Relaxed structures from a DFT study of a neutral Sb atom on Si's site in clean Si(001)-2×1, with its top two layers of Ge

They can include metastable forms and reference structures, such as a clean host or a free molecule. Learned potentials proposed many of the starting structures, and made any amorphous part.

A slab (Ge32H32SbSi191, net moment 1 μB), relaxed in r2SCAN+rVV10 with the first 64 atoms held:
256
Lattice="15.3748 0 0 0 15.3748 0 0 0 32.5" pbc="T T F"
H 1.133 1.922 6
H 2.711 1.922 6
H 4.977 1.922 6
H 6.554 1.922 6
H 8.82 1.922 6
H 10.398 1.922 6
H 12.664 1.922 6
H 14.242 1.922 6
H 1.133 5.766 6
H 2.711 5.766 6
H 4.977 5.766 6
H 6.554 5.766 6
H 8.82 5.766 6
H 10.398 5.766 6
H 12.664 5.766 6
H 14.242 5.766 6
H 1.133 9.609 6
H 2.711 9.609 6
H 4.977 9.609 6
H 6.554 9.609 6
H 8.82 9.609 6
H 10.398 9.609 6
H 12.664 9.609 6
H 14.242 9.609 6
H 1.133 13.453 6
H 2.711 13.453 6
H 4.977 13.453 6
H 6.554 13.453 6
H 8.82 13.453 6
H 10.398 13.453 6
H 12.664 13.453 6
H 14.242 13.453 6
Si 0 1.922 6.968
Si 3.844 1.922 6.968
Si 7.687 1.922 6.968
Si 11.531 1.922 6.968
Si 0 5.766 6.968
Si 3.844 5.766 6.968
Si 7.687 5.766 6.968
Si 11.531 5.766 6.968
Si 0 9.609 6.968
Si 3.844 9.609 6.968
Si 7.687 9.609 6.968
Si 11.531 9.609 6.968
Si 0 13.453 6.968
Si 3.844 13.453 6.968
Si 7.687 13.453 6.968
Si 11.531 13.453 6.968
Si 0 0 8.327
Si 3.844 0 8.327
Si 7.687 0 8.327
Si 11.531 0 8.327
Si 0 3.844 8.327
Si 3.844 3.844 8.327
Si 7.687 3.844 8.327
Si 11.531 3.844 8.327
Si 0 7.687 8.327
Si 3.844 7.687 8.327
Si 7.687 7.687 8.327
Si 11.531 7.687 8.327
Si 0 11.531 8.327
Si 3.844 11.531 8.327
Si 7.687 11.531 8.327
Si 11.531 11.531 8.327
Si 1.922 0 9.682
Si 5.766 0 9.686
Si 9.609 0 9.682
Si 13.453 0.001 9.686
Si 1.922 3.844 9.682
Si 5.765 3.844 9.686
Si 9.609 3.844 9.682
Si 13.453 3.844 9.687
Si 1.922 7.687 9.682
Si 5.766 7.687 9.686
Si 9.609 7.687 9.682
Si 13.453 7.687 9.687
Si 1.922 11.531 9.682
Si 5.765 11.531 9.686
Si 9.609 11.531 9.682
Si 13.453 11.53 9.686
Si 1.922 1.922 11.038
Si 5.765 1.922 11.047
Si 9.609 1.922 11.039
Si 13.453 1.922 11.048
Si 1.922 5.766 11.038
Si 5.765 5.766 11.047
Si 9.609 5.766 11.039
Si 13.453 5.766 11.047
Si 1.922 9.609 11.038
Si 5.766 9.609 11.047
Si 9.609 9.609 11.039
Si 13.453 9.609 11.047
Si 1.922 13.453 11.038
Si 5.765 13.453 11.046
Si 9.609 13.453 11.039
Si 13.453 13.453 11.045
Si 0.006 1.922 12.401
Si 3.839 1.922 12.401
Si 7.692 1.921 12.401
Si 11.526 1.922 12.402
Si 0.005 5.765 12.401
Si 3.839 5.766 12.402
Si 7.692 5.765 12.402
Si 11.526 5.766 12.402
Si 0.005 9.609 12.401
Si 3.839 9.609 12.401
Si 7.692 9.609 12.401
Si 11.526 9.609 12.402
Si 0.004 13.452 12.4
Si 3.839 13.453 12.401
Si 7.691 13.452 12.401
Si 11.527 13.454 12.4
Si 0.006 -0.001 13.757
Si 3.835 0 13.761
Si 7.692 -0.001 13.76
Si 11.523 -0.001 13.76
Si 0.01 3.844 13.761
Si 3.837 3.844 13.76
Si 7.698 3.843 13.761
Si 11.526 3.845 13.761
Si 0.006 7.687 13.76
Si 3.833 7.688 13.761
Si 7.693 7.687 13.76
Si 11.521 7.687 13.762
Si 0.008 11.531 13.76
Si 3.838 11.531 13.76
Si 7.697 11.53 13.761
Si 11.526 11.533 13.759
Si 13.453 0 15.102
Si 1.925 3.844 15.137
Si 5.768 3.842 15.102
Si 9.612 3.844 15.137
Si 13.455 3.844 15.104
Si 1.919 7.689 15.137
Si 5.763 7.69 15.103
Si 9.605 7.688 15.137
Si 13.451 7.688 15.104
Si 1.923 11.533 15.133
Si 5.767 11.531 15.104
Si 9.613 11.533 15.134
Si 13.454 11.53 15.104
Si 1.918 15.371 15.133
Si 5.763 15.373 15.106
Si 9.606 15.371 15.133
Si 1.917 1.918 16.497
Si 5.768 1.923 16.456
Si 9.616 1.918 16.497
Si 13.454 1.922 16.455
Si 1.92 5.767 16.504
Si 5.767 5.765 16.452
Si 9.61 5.766 16.505
Si 13.452 5.767 16.455
Si 1.914 9.613 16.499
Si 5.766 9.61 16.459
Si 9.613 9.613 16.499
Si 13.448 9.608 16.458
Si 1.923 13.452 16.503
Si 5.765 13.451 16.459
Si 9.607 13.452 16.503
Si 13.453 13.453 16.453
Si 3.863 1.909 17.829
Si 7.672 1.915 17.833
Si 11.558 1.917 17.837
Si 15.351 1.925 17.84
Si 3.871 5.769 17.836
Si 7.659 5.764 17.839
Si 11.556 5.771 17.841
Si 15.349 5.765 17.84
Si 3.861 9.617 17.832
Si 7.669 9.622 17.836
Si 11.551 9.606 17.844
Si 15.346 9.615 17.839
Si 7.661 13.446 17.844
Si 3.868 13.451 17.843
Si 11.555 13.454 17.833
Si 15.352 13.451 17.835
Si 3.85 3.836 19.178
Si 7.676 3.837 19.194
Si 11.559 3.843 19.187
Si 15.325 3.846 19.205
Si 3.87 7.695 19.192
Si 7.69 7.695 19.184
Si 11.573 7.686 19.211
Si 15.338 7.69 19.193
Si 3.87 11.529 19.205
Si 7.644 11.531 19.218
Si 11.549 11.536 19.19
Si 15.32 11.535 19.203
Si 3.894 15.372 19.206
Si 7.665 15.371 19.195
Si 11.578 15.371 19.198
Si 15.347 15.373 19.191
Si 1.91 3.841 20.492
Si 9.622 3.853 20.502
Si 1.917 7.694 20.485
Si 9.621 7.686 20.509
Si 1.905 11.53 20.483
Si 9.606 11.521 20.497
Si 1.93 15.372 20.479
Si 9.62 15.369 20.481
Si 5.752 3.716 20.564
Si 13.43 3.847 20.631
Si 13.467 7.693 20.639
Si 5.787 7.82 20.571
Si 5.746 11.534 20.649
Si 13.423 11.537 20.625
Si 5.789 15.36 20.637
Si 13.47 15.369 20.628
Si 1.915 1.916 21.819
Si 9.619 1.918 21.807
Si 1.88 5.771 21.816
Si 9.636 5.766 21.848
Si 1.909 9.61 21.823
Si 9.592 9.604 21.835
Si 1.918 13.453 21.816
Si 9.608 13.452 21.821
Si 5.78 1.885 22.043
Si 13.439 1.917 21.998
Si 13.426 5.766 22.015
Si 13.418 9.625 22.007
Si 5.771 13.452 22.022
Si 13.435 13.453 22.016
Sb 5.807 5.764 22.138
Si 5.79 9.641 22.069
Ge 11.474 1.795 23.35
Ge 0.035 2.037 23.345
Ge 0.024 9.76 23.34
Ge 0.044 13.315 23.349
Ge 3.778 1.776 23.365
Ge 7.775 2.056 23.361
Ge 0.021 5.631 23.357
Ge 11.491 5.955 23.401
Ge 3.774 9.47 23.362
Ge 11.457 9.47 23.367
Ge 7.786 9.665 23.389
Ge 7.742 13.3 23.369
Ge 3.787 13.586 23.354
Ge 11.465 13.589 23.374
Ge 3.589 5.91 23.512
Ge 7.995 5.699 23.575
Ge 10.602 3.862 24.211
Ge 0.906 7.706 24.212
Ge 2.859 11.533 24.189
Ge 10.528 11.531 24.196
Ge 0.965 15.365 24.197
Ge 8.668 15.357 24.188
Ge 2.78 3.778 24.262
Ge 8.548 7.763 24.717
Ge 11.028 0.015 25.048
Ge 0.41 3.821 25.048
Ge 0.496 11.532 25.038
Ge 8.169 11.505 25.04
Ge 8.262 3.773 25.12
Ge 11.096 7.732 25.114
Ge 3.257 7.764 25.133
Ge 3.331 15.362 25.052

A slab (Ge32H32SbSi191, net moment 1 μB), relaxed in r2SCAN+rVV10 with the first 64 atoms held:
256
Lattice="15.3748 0 0 0 15.3748 0 0 0 32.5" pbc="T T F"
H 1.133 1.922 6
H 2.711 1.922 6
H 4.977 1.922 6
H 6.554 1.922 6
H 8.82 1.922 6
H 10.398 1.922 6
H 12.664 1.922 6
H 14.242 1.922 6
H 1.133 5.766 6
H 2.711 5.766 6
H 4.977 5.766 6
H 6.554 5.766 6
H 8.82 5.766 6
H 10.398 5.766 6
H 12.664 5.766 6
H 14.242 5.766 6
H 1.133 9.609 6
H 2.711 9.609 6
H 4.977 9.609 6
H 6.554 9.609 6
H 8.82 9.609 6
H 10.398 9.609 6
H 12.664 9.609 6
H 14.242 9.609 6
H 1.133 13.453 6
H 2.711 13.453 6
H 4.977 13.453 6
H 6.554 13.453 6
H 8.82 13.453 6
H 10.398 13.453 6
H 12.664 13.453 6
H 14.242 13.453 6
Si 0 1.922 6.968
Si 3.844 1.922 6.968
Si 7.687 1.922 6.968
Si 11.531 1.922 6.968
Si 0 5.766 6.968
Si 3.844 5.766 6.968
Si 7.687 5.766 6.968
Si 11.531 5.766 6.968
Si 0 9.609 6.968
Si 3.844 9.609 6.968
Si 7.687 9.609 6.968
Si 11.531 9.609 6.968
Si 0 13.453 6.968
Si 3.844 13.453 6.968
Si 7.687 13.453 6.968
Si 11.531 13.453 6.968
Si 0 0 8.327
Si 3.844 0 8.327
Si 7.687 0 8.327
Si 11.531 0 8.327
Si 0 3.844 8.327
Si 3.844 3.844 8.327
Si 7.687 3.844 8.327
Si 11.531 3.844 8.327
Si 0 7.687 8.327
Si 3.844 7.687 8.327
Si 7.687 7.687 8.327
Si 11.531 7.687 8.327
Si 0 11.531 8.327
Si 3.844 11.531 8.327
Si 7.687 11.531 8.327
Si 11.531 11.531 8.327
Si 1.922 0 9.682
Si 5.766 0 9.686
Si 9.609 0 9.682
Si 13.453 0 9.684
Si 1.922 3.843 9.682
Si 5.765 3.843 9.687
Si 9.609 3.843 9.682
Si 13.453 3.843 9.687
Si 1.922 7.687 9.682
Si 5.766 7.687 9.687
Si 9.609 7.687 9.682
Si 13.453 7.687 9.686
Si 1.922 11.532 9.682
Si 5.765 11.532 9.687
Si 9.609 11.532 9.682
Si 13.453 11.532 9.687
Si 1.922 1.921 11.039
Si 5.766 1.921 11.047
Si 9.609 1.921 11.039
Si 13.453 1.92 11.045
Si 1.921 5.765 11.038
Si 5.766 5.765 11.047
Si 9.61 5.765 11.039
Si 13.453 5.766 11.047
Si 1.921 9.609 11.038
Si 5.766 9.609 11.047
Si 9.61 9.61 11.039
Si 13.453 9.609 11.047
Si 1.922 13.453 11.039
Si 5.766 13.454 11.047
Si 9.609 13.454 11.039
Si 13.453 13.455 11.045
Si 0.004 1.919 12.4
Si 3.839 1.92 12.402
Si 7.692 1.92 12.402
Si 11.527 1.919 12.4
Si 0.005 5.765 12.401
Si 3.838 5.765 12.401
Si 7.693 5.764 12.401
Si 11.526 5.765 12.402
Si 0.005 9.61 12.401
Si 3.838 9.61 12.401
Si 7.692 9.61 12.401
Si 11.526 9.61 12.402
Si 0.004 13.455 12.4
Si 3.839 13.455 12.402
Si 7.692 13.454 12.403
Si 11.527 13.457 12.4
Si 0.007 0 13.763
Si 3.835 0 13.765
Si 7.693 0 13.764
Si 11.52 0.001 13.765
Si 0.006 3.84 13.757
Si 3.837 3.843 13.76
Si 7.698 3.842 13.761
Si 11.529 3.84 13.757
Si 0.004 7.687 13.76
Si 3.831 7.688 13.76
Si 7.695 7.687 13.759
Si 11.522 7.688 13.761
Si 0.006 11.534 13.757
Si 3.837 11.532 13.76
Si 7.698 11.532 13.761
Si 11.529 11.535 13.757
Si 1.921 0 15.141
Si 5.763 0 15.11
Si 9.604 0 15.142
Si 13.453 0 15.105
Si 1.92 3.835 15.13
Si 5.768 3.84 15.103
Si 9.617 3.835 15.13
Si 13.455 3.842 15.105
Si 1.917 7.688 15.136
Si 5.763 7.688 15.099
Si 9.606 7.687 15.137
Si 13.451 7.688 15.105
Si 1.92 11.54 15.13
Si 5.767 11.535 15.103
Si 9.617 11.54 15.13
Si 13.455 11.532 15.105
Si 1.922 1.922 16.508
Si 5.767 1.923 16.463
Si 9.609 1.922 16.509
Si 13.454 1.921 16.458
Si 1.906 5.756 16.492
Si 5.767 5.766 16.45
Si 9.623 5.756 16.492
Si 13.45 5.765 16.456
Si 1.906 9.619 16.491
Si 5.767 9.609 16.451
Si 9.623 9.619 16.492
Si 13.45 9.61 16.457
Si 1.922 13.453 16.508
Si 5.767 13.452 16.462
Si 9.609 13.453 16.509
Si 13.454 13.454 16.457
Si 3.87 1.92 17.846
Si 7.662 1.926 17.848
Si 11.558 1.919 17.841
Si 15.35 1.924 17.843
Si 3.857 5.735 17.817
Si 7.673 5.731 17.82
Si 11.557 5.767 17.846
Si 15.345 5.761 17.843
Si 3.857 9.639 17.817
Si 7.674 9.645 17.82
Si 11.557 9.607 17.846
Si 15.345 9.615 17.843
Si 7.662 13.449 17.848
Si 3.87 13.455 17.846
Si 11.558 13.455 17.841
Si 15.35 13.451 17.842
Si 3.755 7.687 19.11
Si 7.813 7.687 19.099
Si 3.895 0 19.213
Si 7.663 0 19.201
Si 11.579 -0.001 19.203
Si 15.348 0 19.197
Si 3.866 3.839 19.213
Si 7.651 3.84 19.227
Si 11.555 3.84 19.196
Si 15.318 3.843 19.209
Si 11.59 7.687 19.213
Si 15.325 7.688 19.195
Si 3.867 11.535 19.213
Si 7.651 11.536 19.227
Si 11.555 11.534 19.196
Si 15.318 11.533 19.209
Si 1.93 0 20.486
Si 9.619 -0.001 20.484
Si 1.904 3.842 20.489
Si 9.614 3.85 20.503
Si 1.887 7.687 20.502
Si 9.656 7.686 20.525
Si 1.904 11.534 20.489
Si 9.613 11.524 20.504
Si 5.787 0 20.644
Si 13.471 0.001 20.634
Si 13.426 3.846 20.639
Si 13.469 7.688 20.649
Si 13.426 11.53 20.639
Si 5.748 3.812 20.652
Sb 5.794 7.688 20.695
Si 5.749 11.563 20.652
Si 1.917 1.92 21.823
Si 9.612 1.918 21.819
Si 1.918 5.76 21.828
Si 1.918 9.615 21.827
Si 9.588 9.614 21.849
Si 1.918 13.455 21.824
Si 9.612 13.456 21.821
Si 9.588 5.759 21.85
Si 5.774 1.903 22.039
Si 13.436 1.92 22.013
Si 13.424 5.763 22.026
Si 13.423 9.613 22.025
Si 5.774 13.472 22.04
Si 13.437 13.456 22.014
Si 5.788 5.59 22.204
Si 5.789 9.785 22.204
Ge 3.781 1.788 23.369
Ge 11.468 1.794 23.366
Ge 0.039 2.049 23.353
Ge 7.758 2.06 23.373
Ge 0.037 5.629 23.36
Ge 7.814 5.682 23.449
Ge 3.749 5.882 23.41
Ge 11.457 5.935 23.387
Ge 11.457 9.444 23.386
Ge 3.748 9.495 23.409
Ge 0.038 9.741 23.358
Ge 7.815 9.689 23.449
Ge 0.039 13.322 23.354
Ge 7.757 13.312 23.374
Ge 3.782 13.591 23.37
Ge 11.47 13.585 23.368
Ge 8.674 -0.001 24.198
Ge 2.822 3.82 24.231
Ge 10.556 3.856 24.2
Ge 0.948 7.685 24.213
Ge 10.556 11.524 24.201
Ge 2.823 11.558 24.231
Ge 0.965 15.373 24.2
Ge 8.471 7.686 24.665
Ge 3.327 0.002 25.056
Ge 11.035 0.003 25.053
Ge 0.455 3.833 25.05
Ge 8.214 3.83 25.073
Ge 3.316 7.689 25.085
Ge 11.016 7.69 25.107
Ge 0.456 11.537 25.05
Ge 8.214 11.541 25.073

A slab (Ge32H32SbSi191, net moment 1 μB), relaxed in r2SCAN+rVV10 with the first 64 atoms held:
256
Lattice="15.3748 0 0 0 15.3748 0 0 0 32.5" pbc="T T F"
H 1.133 1.922 6
H 2.711 1.922 6
H 4.977 1.922 6
H 6.554 1.922 6
H 8.82 1.922 6
H 10.398 1.922 6
H 12.664 1.922 6
H 14.242 1.922 6
H 1.133 5.766 6
H 2.711 5.766 6
H 4.977 5.766 6
H 6.554 5.766 6
H 8.82 5.766 6
H 10.398 5.766 6
H 12.664 5.766 6
H 14.242 5.766 6
H 1.133 9.609 6
H 2.711 9.609 6
H 4.977 9.609 6
H 6.554 9.609 6
H 8.82 9.609 6
H 10.398 9.609 6
H 12.664 9.609 6
H 14.242 9.609 6
H 1.133 13.453 6
H 2.711 13.453 6
H 4.977 13.453 6
H 6.554 13.453 6
H 8.82 13.453 6
H 10.398 13.453 6
H 12.664 13.453 6
H 14.242 13.453 6
Si 0 1.922 6.968
Si 3.844 1.922 6.968
Si 7.687 1.922 6.968
Si 11.531 1.922 6.968
Si 0 5.766 6.968
Si 3.844 5.766 6.968
Si 7.687 5.766 6.968
Si 11.531 5.766 6.968
Si 0 9.609 6.968
Si 3.844 9.609 6.968
Si 7.687 9.609 6.968
Si 11.531 9.609 6.968
Si 0 13.453 6.968
Si 3.844 13.453 6.968
Si 7.687 13.453 6.968
Si 11.531 13.453 6.968
Si 0 0 8.327
Si 3.844 0 8.327
Si 7.687 0 8.327
Si 11.531 0 8.327
Si 0 3.844 8.327
Si 3.844 3.844 8.327
Si 7.687 3.844 8.327
Si 11.531 3.844 8.327
Si 0 7.687 8.327
Si 3.844 7.687 8.327
Si 7.687 7.687 8.327
Si 11.531 7.687 8.327
Si 0 11.531 8.327
Si 3.844 11.531 8.327
Si 7.687 11.531 8.327
Si 11.531 11.531 8.327
Si 5.766 -0.002 9.687
Si 9.609 -0.001 9.683
Si 1.922 3.843 9.682
Si 5.765 3.843 9.687
Si 9.609 3.842 9.682
Si 13.453 3.843 9.687
Si 1.922 7.688 9.682
Si 5.766 7.689 9.687
Si 9.609 7.689 9.682
Si 13.453 7.688 9.687
Si 1.921 11.534 9.68
Si 5.766 11.532 9.687
Si 9.609 11.532 9.682
Si 13.454 11.534 9.686
Si 1.921 15.372 9.681
Si 13.454 15.372 9.686
Si 1.918 1.918 11.034
Si 5.765 1.921 11.048
Si 9.61 1.921 11.039
Si 13.458 1.918 11.044
Si 1.919 5.766 11.037
Si 5.763 5.766 11.046
Si 9.612 5.766 11.037
Si 13.455 5.766 11.047
Si 1.917 9.613 11.034
Si 5.764 9.61 11.048
Si 9.61 9.611 11.039
Si 13.458 9.613 11.044
Si 1.922 13.452 11.041
Si 9.609 13.453 11.042
Si 5.765 13.453 11.051
Si 13.454 13.453 11.051
Si 0.006 1.92 12.404
Si 3.832 1.912 12.395
Si 7.692 1.917 12.403
Si 11.532 1.912 12.395
Si 0.006 5.766 12.405
Si 3.836 5.767 12.401
Si 7.692 5.766 12.397
Si 11.528 5.766 12.401
Si 0.006 9.612 12.404
Si 3.832 9.62 12.395
Si 7.692 9.614 12.403
Si 11.532 9.62 12.395
Si 0.007 13.452 12.405
Si 3.839 13.453 12.406
Si 7.692 13.452 12.406
Si 11.526 13.453 12.406
Si 3.819 3.834 13.747
Si 11.543 3.834 13.747
Si 3.815 7.698 13.749
Si 11.538 7.698 13.748
Si 3.832 -0.001 13.767
Si 7.693 -0.001 13.767
Si 11.523 -0.001 13.767
Si 0.011 3.842 13.763
Si 7.698 3.846 13.756
Si 0.007 7.689 13.763
Si 7.693 7.686 13.756
Si 0.011 11.531 13.767
Si 3.835 11.532 13.768
Si 7.698 11.531 13.769
Si 11.528 11.533 13.767
Si 0.009 15.373 13.764
Si 1.921 3.84 15.146
Si 5.753 3.811 15.078
Si 9.627 3.811 15.114
Si 13.46 3.841 15.11
Si 1.915 7.691 15.147
Si 5.748 7.722 15.08
Si 9.62 7.722 15.114
Si 13.454 7.692 15.11
Si 1.924 11.532 15.147
Si 5.766 11.534 15.11
Si 9.613 11.534 15.144
Si 13.457 11.532 15.111
Si 1.919 15.372 15.145
Si 5.763 15.371 15.11
Si 9.606 15.371 15.143
Si 13.455 15.372 15.107
Si 5.607 5.766 16.357
Si 9.765 5.767 16.406
Si 1.919 1.919 16.512
Si 5.756 1.916 16.469
Si 9.618 1.914 16.517
Si 13.458 1.917 16.46
Si 1.902 5.766 16.512
Si 13.471 5.767 16.459
Si 1.918 9.611 16.516
Si 5.756 9.617 16.474
Si 9.617 9.617 16.52
Si 13.454 9.611 16.465
Si 1.921 13.452 16.516
Si 5.765 13.452 16.47
Si 9.611 13.453 16.517
Si 13.456 13.454 16.463
Si 7.661 1.886 17.842
Si 11.566 1.911 17.847
Si 7.661 9.656 17.847
Si 11.561 13.455 17.847
Si 3.862 1.915 17.853
Si 15.349 1.921 17.851
Si 3.826 5.769 17.872
Sb 7.66 5.768 17.871
Si 11.6 5.77 17.87
Si 15.347 5.764 17.86
Si 3.861 9.613 17.857
Si 11.562 9.613 17.854
Si 15.347 9.612 17.854
Si 7.662 13.447 17.853
Si 15.349 13.449 17.852
Si 3.868 13.452 17.853
Si 3.87 3.834 19.214
Si 11.562 3.83 19.202
Si 15.321 3.838 19.218
Si 3.896 7.698 19.227
Si 11.583 7.699 19.225
Si 15.344 7.69 19.214
Si 3.871 11.533 19.217
Si 7.642 11.549 19.239
Si 11.555 11.538 19.207
Si 15.319 11.531 19.219
Si 3.891 15.371 19.219
Si 7.66 15.357 19.214
Si 11.581 15.371 19.215
Si 15.344 15.373 19.208
Si 7.67 7.859 19.348
Si 7.646 3.679 19.353
Si 1.928 0 20.493
Si 9.62 0.003 20.493
Si 1.909 3.844 20.497
Si 9.645 3.844 20.545
Si 1.929 7.69 20.499
Si 1.907 11.53 20.496
Si 9.611 11.525 20.511
Si 9.658 7.709 20.558
Si 13.426 11.528 20.649
Si 13.469 -0.001 20.653
Si 5.712 3.834 20.704
Si 13.43 3.842 20.652
Si 5.754 7.705 20.709
Si 13.473 7.688 20.662
Si 5.741 11.526 20.666
Si 5.78 15.372 20.653
Si 1.921 1.919 21.83
Si 1.916 5.766 21.831
Si 1.919 9.611 21.836
Si 1.914 13.453 21.828
Si 9.606 13.459 21.824
Si 9.624 1.907 21.852
Si 9.577 5.772 21.864
Si 9.6 9.632 21.886
Si 13.435 1.919 22.035
Si 13.422 5.759 22.036
Si 13.422 9.615 22.041
Si 13.432 13.449 22.029
Si 5.765 13.454 22.037
Si 5.759 1.9 22.06
Si 5.793 5.766 22.075
Si 5.779 9.629 22.087
Ge 3.774 1.777 23.389
Ge 11.475 1.781 23.407
Ge 0.048 2.056 23.363
Ge 7.75 2.056 23.383
Ge 0.04 5.632 23.358
Ge 7.769 5.704 23.413
Ge 3.783 5.903 23.372
Ge 11.452 5.919 23.391
Ge 11.471 9.435 23.424
Ge 3.778 9.476 23.39
Ge 0.04 9.742 23.362
Ge 7.769 9.672 23.413
Ge 0.04 13.315 23.362
Ge 7.745 13.307 23.372
Ge 3.777 13.583 23.371
Ge 11.454 13.563 23.372
Ge 2.86 3.845 24.207
Ge 10.53 3.848 24.206
Ge 0.955 7.686 24.21
Ge 2.848 11.53 24.215
Ge 10.53 11.502 24.213
Ge 0.96 15.37 24.203
Ge 8.664 15.365 24.209
Ge 8.466 7.688 24.636
Ge 0.494 3.846 25.049
Ge 8.174 3.859 25.05
Ge 3.319 7.681 25.068
Ge 10.996 7.667 25.113
Ge 0.482 11.53 25.053
Ge 8.17 11.516 25.053
Ge 11.025 15.347 25.073
Ge 3.317 15.361 25.068
